Relaxed surfaces of Mo3Nb6Se6O38 (C2)

Miller indices refer to the conventional cell with roughly a = 12.7 Å, b = 7.3 Å, c = 15.9 Å, beta = 90.5°. A slab's termination, or an adsorbate's site, needn't be the most stable one. Unless it was free, the lattice is the bulk crystal's, which may come from another functional.

A (001) slab (3 Mo, 6 Nb, 38 O and 6 Se atoms), relaxed in r2SCAN+rVV10 with the first 31 atoms held:
53
Lattice="7.328 0 0 -3.6518 6.3532 0 0 0 33.2601" pbc="T T F"
O -1.749 3.679 11.844
O -0.386 6.035 11.831
O -3.133 5.953 11.921
O 0.69 3.943 13.409
O 3.304 3.877 13.399
O 1.96 1.626 13.456
Se 5.633 0.968 13.982
Se 1.958 3.15 14.176
O 4.332 0.219 14.742
O 5.669 2.491 14.706
O 6.944 0.207 14.775
O 4.195 4.512 16.23
O 1.905 0.448 16.288
O -0.351 4.428 16.307
Mo 0.237 0.154 16.63
Nb 5.347 3.18 16.587
Nb 0.315 6.092 16.673
O -0.339 1.747 16.972
O 4.236 1.774 16.953
O 2.043 5.757 17.03
O -1.747 3.737 18.518
O -3.059 5.995 18.485
O -0.443 6.028 18.554
Se 1.977 3.138 19.084
Se -1.745 5.238 19.278
O 0.655 2.381 19.804
O 3.296 2.435 19.851
O 1.937 4.669 19.861
O 6.944 0.121 21.339
O 4.283 0.189 21.416
O 5.646 2.544 21.429
O -1.83 5.216 7.339
Se -1.766 5.23 8.913
O -0.406 4.465 9.527
O 1.85 0.418 9.569
O 4.247 4.425 9.607
O 2.057 4.709 11.109
O 3.312 2.341 11.183
O 0.559 2.369 11.187
Mo 3.885 3.952 11.529
Nb 0.308 4.365 11.452
Nb 1.674 0.938 11.557
Nb 0.202 1.79 21.703
Mo 1.713 5.209 21.731
Nb 3.854 2.314 21.808
O 1.997 1.537 22.073
O 0.601 3.909 22.077
O 3.279 4.002 22.151
O -0.337 1.683 23.691
O 4.295 1.744 23.733
O 1.942 5.759 23.653
Se 5.637 0.947 24.347
O 5.656 0.884 25.921

A (001) slab (6 Mo, 12 Nb, 76 O and 12 Se atoms), relaxed in r2SCAN+rVV10 with the first 62 atoms held:
106
Lattice="7.328 0 0 -3.6518 6.3532 0 0 0 49.2027" pbc="T T F"
O 4.195 4.512 16.23
O 1.905 0.448 16.288
O -0.351 4.428 16.307
Mo 0.237 0.154 16.63
Nb 5.347 3.18 16.587
Nb 0.315 6.092 16.673
O -0.339 1.747 16.972
O 4.236 1.774 16.953
O 2.043 5.757 17.03
O -1.747 3.737 18.518
O -3.059 5.995 18.485
O -0.443 6.028 18.554
Se 1.977 3.138 19.084
Se -1.745 5.238 19.278
O 0.655 2.381 19.804
O 3.296 2.435 19.851
O 1.937 4.669 19.861
O 6.944 0.121 21.339
O 4.283 0.189 21.416
O 5.646 2.544 21.429
Nb 0.209 1.775 21.685
Mo 1.696 5.216 21.709
Nb 3.862 2.341 21.79
O 1.986 1.571 22.054
O 0.618 3.925 22.056
O 3.26 3.994 22.126
O -1.697 5.161 23.333
O 1.943 5.771 23.637
O -0.346 1.688 23.669
O 4.298 1.743 23.711
Se 5.636 0.953 24.298
Se -1.649 5.168 24.905
O 1.969 0.348 25.534
O -0.297 4.402 25.491
O 4.368 4.368 25.565
O 5.654 0.908 25.87
O 0.705 2.312 27.149
O 3.429 2.299 27.146
O 2.171 4.624 27.076
Nb 0.438 4.322 27.413
Nb 1.768 0.873 27.517
Mo 4.01 3.877 27.494
O -1.638 3.615 27.787
O -0.275 5.97 27.774
O -3.022 5.888 27.864
O 3.415 3.813 29.342
O 2.071 1.562 29.399
O 0.801 3.878 29.352
Se 5.744 0.904 29.924
Se 2.069 3.085 30.118
O 5.78 2.427 30.649
O 7.055 0.143 30.718
O 4.444 0.155 30.685
O 2.016 0.384 32.23
O -0.24 4.364 32.249
O 4.306 4.447 32.173
Nb 5.458 3.116 32.53
Mo 0.348 0.09 32.573
Nb 0.426 6.027 32.615
O -0.228 1.682 32.915
O 4.347 1.709 32.896
O 2.154 5.693 32.972
O -1.832 5.213 7.327
Se -1.764 5.228 8.902
O -0.394 4.477 9.512
O 1.838 0.415 9.558
O 4.26 4.409 9.599
O 2.072 4.701 11.101
O 3.319 2.336 11.18
O 0.571 2.375 11.176
Nb 0.319 4.379 11.436
Nb 1.671 0.935 11.547
Mo 3.903 3.943 11.525
O -1.723 3.675 11.83
O -0.373 6.055 11.813
O -3.134 5.941 11.909
O 3.318 3.867 13.392
O 0.689 3.964 13.397
O 1.94 1.615 13.451
Se 5.63 0.97 13.959
Se 1.951 3.151 14.175
O 4.318 0.221 14.726
O 5.678 2.505 14.688
O 6.948 0.196 14.755
O -2.96 5.929 34.447
O -1.627 3.661 34.477
O -0.325 5.978 34.514
Se 2.092 3.069 35.028
Se -1.631 5.172 35.243
O 0.767 2.294 35.752
O 3.426 2.38 35.806
O 2.032 4.611 35.811
O 7.045 0.05 37.293
O 4.378 0.145 37.373
O 5.768 2.501 37.39
Nb 0.311 1.722 37.655
Mo 1.806 5.156 37.678
Nb 3.97 2.266 37.767
O 2.108 1.486 38.027
O 0.704 3.849 38.023
O 3.376 3.947 38.102
O -0.223 1.607 39.644
O 2.033 5.698 39.604
O 4.411 1.697 39.691
Se 5.745 0.883 40.301
O 5.766 0.817 41.875
